Relaxed point defects in Ti3VN2 (Cmcm)

Each is one defect in a periodic cell, named by the atoms that it adds and removes. Nearby atoms may have rearranged, and its site needn't be the most stable one. Unless it was free, the lattice is the bulk crystal's, which may come from another functional.

One N vacancy (N31Ti48V16, net moment 1 μB), relaxed in r2SCAN:
95
Lattice="-6.9713 6.8054 -5.9665 6.9713 6.8054 -5.9665 0 13.6107 -23.866" pbc="T T T"
V 0 25.826 -34.222
Ti -1.427 23.824 -32.81
Ti 1.427 23.824 -32.81
Ti -3.485 22.422 -31.323
Ti 3.485 22.422 -31.323
N 0 23.763 -31.317
N -3.515 20.461 -28.351
N 3.515 20.461 -28.351
V 0 19.062 -28.344
Ti 0 21.81 -28.342
Ti -2.062 20.418 -26.853
N 0 20.417 -26.852
Ti 2.062 20.418 -26.853
N 0 16.989 -25.357
V -3.491 18.374 -25.355
V 3.491 18.374 -25.355
Ti 0 19.025 -25.359
Ti -5.542 17.006 -23.865
N -3.479 17.012 -23.866
Ti -1.418 17.001 -23.867
Ti 1.418 17.001 -23.867
N 3.479 17.012 -23.866
Ti 5.542 17.006 -23.865
V -3.485 15.652 -22.376
V 3.485 15.652 -22.376
N 0 17.064 -22.376
V 0 19.054 -22.371
Ti 0 15.019 -22.323
Ti -2.054 13.612 -20.891
Ti 2.054 13.612 -20.891
Ti -1.425 17.006 -20.879
Ti 1.425 17.006 -20.879
N 0 13.606 -20.848
Ti 0 12.209 -19.378
N -3.486 13.565 -19.394
N 3.486 13.565 -19.394
V 0 14.974 -19.393
Ti -3.485 15.618 -19.389
Ti 3.485 15.618 -19.389
N 0 16.973 -19.385
Ti -4.91 13.611 -17.899
Ti -2.062 13.611 -17.899
N 0 13.611 -17.899
Ti 2.062 13.611 -17.899
Ti 4.91 13.611 -17.899
N 0 10.248 -16.414
Ti -3.485 11.604 -16.41
Ti 3.485 11.604 -16.41
V 0 12.247 -16.406
N -3.486 13.657 -16.405
N 3.486 13.657 -16.405
Ti 0 15.013 -16.421
N 0 13.616 -14.951
N -3.486 10.208 -14.916
Ti -1.425 10.215 -14.92
Ti 1.425 10.215 -14.92
N 3.486 10.208 -14.916
Ti -2.054 13.61 -14.908
Ti 2.054 13.61 -14.908
Ti 0 12.202 -13.476
V 0 8.167 -13.428
N 0 10.157 -13.423
V -3.485 11.57 -13.423
V 3.485 11.57 -13.423
N 0 6.805 -11.933
Ti -5.542 10.216 -11.934
N -3.479 10.21 -11.933
Ti -1.418 10.22 -11.932
Ti 1.418 10.22 -11.932
N 3.479 10.21 -11.933
Ti 5.542 10.216 -11.934
Ti 0 8.196 -10.44
V -3.491 8.847 -10.444
V 3.491 8.847 -10.444
N 0 10.233 -10.442
Ti -2.062 6.804 -8.946
N 0 6.804 -8.947
Ti 2.062 6.804 -8.946
Ti 0 5.412 -7.457
V 0 8.16 -7.455
N -3.515 6.76 -7.448
N 3.515 6.76 -7.448
Ti -4.993 6.805 -5.966
Ti -2.072 6.805 -5.966
N 0 6.805 -5.966
Ti 2.072 6.805 -5.966
Ti 4.993 6.805 -5.966
N 0 3.458 -4.482
Ti -3.485 4.799 -4.476
Ti 3.485 4.799 -4.476
N -3.486 3.403 -2.983
Ti -1.427 3.397 -2.989
Ti 1.427 3.397 -2.989
N 3.486 3.403 -2.983
V 0 1.396 -1.577
